Relaxed crystal structures

Lu3SeI7 (P3m1), relaxed in rev-vdW-DF2:
{"group": "P3m1", "cell": {"a": 8.377, "c": 6.823}, "sites": [["Lu", "3d", 0.1578, 0.8422, 0], ["Se", "1a", 0, 0, 0.2149], ["I", "1b", "1/3", "2/3", 0.7381], ["I", "3d", 0.5003, 0.4997, 0.2407], ["I", "3d", 0.8332, 0.1668, 0.733]]}

Lu2O2Se (P-3m1), relaxed in rev-vdW-DF2:
{"group": "P-3m1", "cell": {"a": 3.748, "c": 6.691}, "sites": [["Lu", "2d", "1/3", "2/3", 0.2908], ["O", "2d", "1/3", "2/3", 0.6265], ["Se", "1a", 0, 0, 0]]}

TlLuSe2 (R-3m), relaxed in rev-vdW-DF2:
{"group": "R-3m", "cell": {"a": 4.07, "c": 23.182}, "sites": [["Tl", "3a", 0, 0, 0], ["Lu", "3b", 0, 0, 0.5], ["Se", "6c", 0, 0, 0.2341]]}

Lu2CSe (R-3m), relaxed in rev-vdW-DF2:
{"group": "R-3m", "cell": {"a": 3.644, "c": 19.159}, "sites": [["Se", "3a", 0, 0, 0], ["C", "3b", 0, 0, 0.5], ["Lu", "6c", 0, 0, 0.2333]]}

Lu4CO2Se2 (R-3m), relaxed in rev-vdW-DF2:
{"group": "R-3m", "cell": {"a": 3.7, "c": 39.327}, "sites": [["C", "3a", 0, 0, 0], ["Lu", "6c", 0, 0, 0.6989], ["Se", "6c", 0, 0, 0.414], ["Lu", "6c", 0, 0, 0.1306], ["O", "6c", 0, 0, 0.8117]]}

Lu4O4TeSe (P-3m1), relaxed in rev-vdW-DF2:
{"group": "P-3m1", "cell": {"a": 3.781, "c": 13.775}, "sites": [["Se", "1a", 0, 0, 0], ["Te", "1b", 0, 0, 0.5], ["Lu", "2d", "1/3", "2/3", 0.1406], ["Lu", "2d", "1/3", "2/3", 0.6576], ["O", "2d", "1/3", "2/3", 0.82], ["O", "2d", "1/3", "2/3", 0.3032]]}

Lu4O4TeSe (Cmmm), relaxed in rev-vdW-DF2:
{"group": "Cmmm", "cell": {"a": 5.381, "b": 12.007, "c": 5.381}, "sites": [["Te", "2a", 0, 0, 0], ["Se", "2c", 0.5, 0, 0.5], ["Lu", "4i", 0, 0.3406, 0], ["Lu", "4j", 0, 0.1596, 0.5], ["O", "8m", 0.25, 0.25, 0.2502]]}

Lu4O4TeSe (P2/m), relaxed in rev-vdW-DF2:
{"group": "P2/m", "cell": {"a": 6.559, "b": 3.78, "c": 6.898, "beta": 90.17}, "sites": [["Te", "1a", 0, 0, 0], ["Se", "1e", 0.5, 0.5, 0], ["Lu", "2n", 0.1701, 0.5, 0.3029], ["Lu", "2m", 0.6621, 0, 0.294], ["O", "2n", 0.1687, 0.5, 0.6246], ["O", "2m", 0.665, 0, 0.622]]}

Lu4O4TeSe (P4/mmm), relaxed in rev-vdW-DF2:
{"group": "P4/mmm", "cell": {"a": 3.802, "c": 12.001}, "sites": [["Se", "1a", 0, 0, 0], ["Te", "1d", 0.5, 0.5, 0.5], ["Lu", "2h", 0.5, 0.5, 0.1536], ["Lu", "2g", 0, 0, 0.3348], ["O", "4i", 0, 0.5, 0.2441]]}

Lu2O2Se (P63/mmc), relaxed in rev-vdW-DF2:
{"group": "P6_3/mmc", "cell": {"a": 3.745, "c": 13.408}, "sites": [["Se", "2b", 0, 0, 0.25], ["Lu", "4f", "1/3", "2/3", 0.1044], ["O", "4f", "1/3", "2/3", 0.9364]]}

Lu2NSeF (P3m1), relaxed in r2SCAN:
{"group": "P3m1", "cell": {"a": 3.842, "c": 6.651}, "sites": [["Se", "1a", 0, 0, 0], ["Lu", "1b", "1/3", "2/3", 0.3096], ["N", "1c", "2/3", "1/3", 0.4099], ["F", "1b", "1/3", "2/3", 0.6675], ["Lu", "1c", "2/3", "1/3", 0.733]]}

Lu4N2Se3 (C2/m), relaxed in rev-vdW-DF2:
{"group": "C2/m", "cell": {"a": 12.972, "b": 3.822, "c": 10.223, "beta": 130.75}, "sites": [["Se", "2a", 0, 0, 0], ["Se", "4i", 0.3961, 0, 0.2271], ["Lu", "4i", 0.1192, 0, 0.3581], ["Lu", "4i", 0.7113, 0, 0.1523], ["N", "4i", 0.7176, 0, 0.3634]]}

BaLuAuSe3 (Cmcm), relaxed in rev-vdW-DF2:
{"group": "Cmcm", "cell": {"a": 4.179, "b": 14.067, "c": 10.562}, "sites": [["Ba", "4c", 0, 0.7544, 0.25], ["Lu", "4a", 0, 0, 0], ["Au", "4c", 0, 0.4626, 0.25], ["Se", "4c", 0, 0.0798, 0.25], ["Se", "8f", 0, 0.3626, 0.0436]]}

Lu3O2NSe (R3m), relaxed in r2SCAN:
{"group": "R3m", "cell": {"a": 3.643, "c": 28.376}, "sites": [["Se", "3a", 0, 0, 0], ["Lu", "3a", 0, 0, 0.4014], ["N", "3a", 0, 0, 0.7709], ["Lu", "3a", 0, 0, 0.1616], ["O", "3a", 0, 0, 0.516], ["O", "3a", 0, 0, 0.2429], ["Lu", "3a", 0, 0, 0.596]]}

Lu2H2TeSe (Pmc21), relaxed in r2SCAN:
{"group": "Pmc2_1", "cell": {"a": 3.991, "b": 7.716, "c": 6.65}, "sites": [["Te", "2b", 0.5, 0.1262, 0], ["Se", "2b", 0.5, 0.6208, -0.002], ["Lu", "2a", 0, 0.1368, 0.3415], ["Lu", "2a", 0, 0.6175, 0.3242], ["H", "2a", 0, 0.1325, 0.667], ["H", "2a", 0, 0.6227, 0.663]]}

Lu2H2TeSe (Pmc21), relaxed in rev-vdW-DF2:
{"group": "Pmc2_1", "cell": {"a": 3.97, "b": 7.664, "c": 6.611}, "sites": [["Te", "2b", 0.5, 0.1265, 0], ["Se", "2b", 0.5, 0.6214, -0.0013], ["Lu", "2a", 0, 0.1354, 0.341], ["Lu", "2a", 0, 0.6173, 0.3247], ["H", "2a", 0, 0.1296, 0.669], ["H", "2a", 0, 0.6234, 0.6623]]}
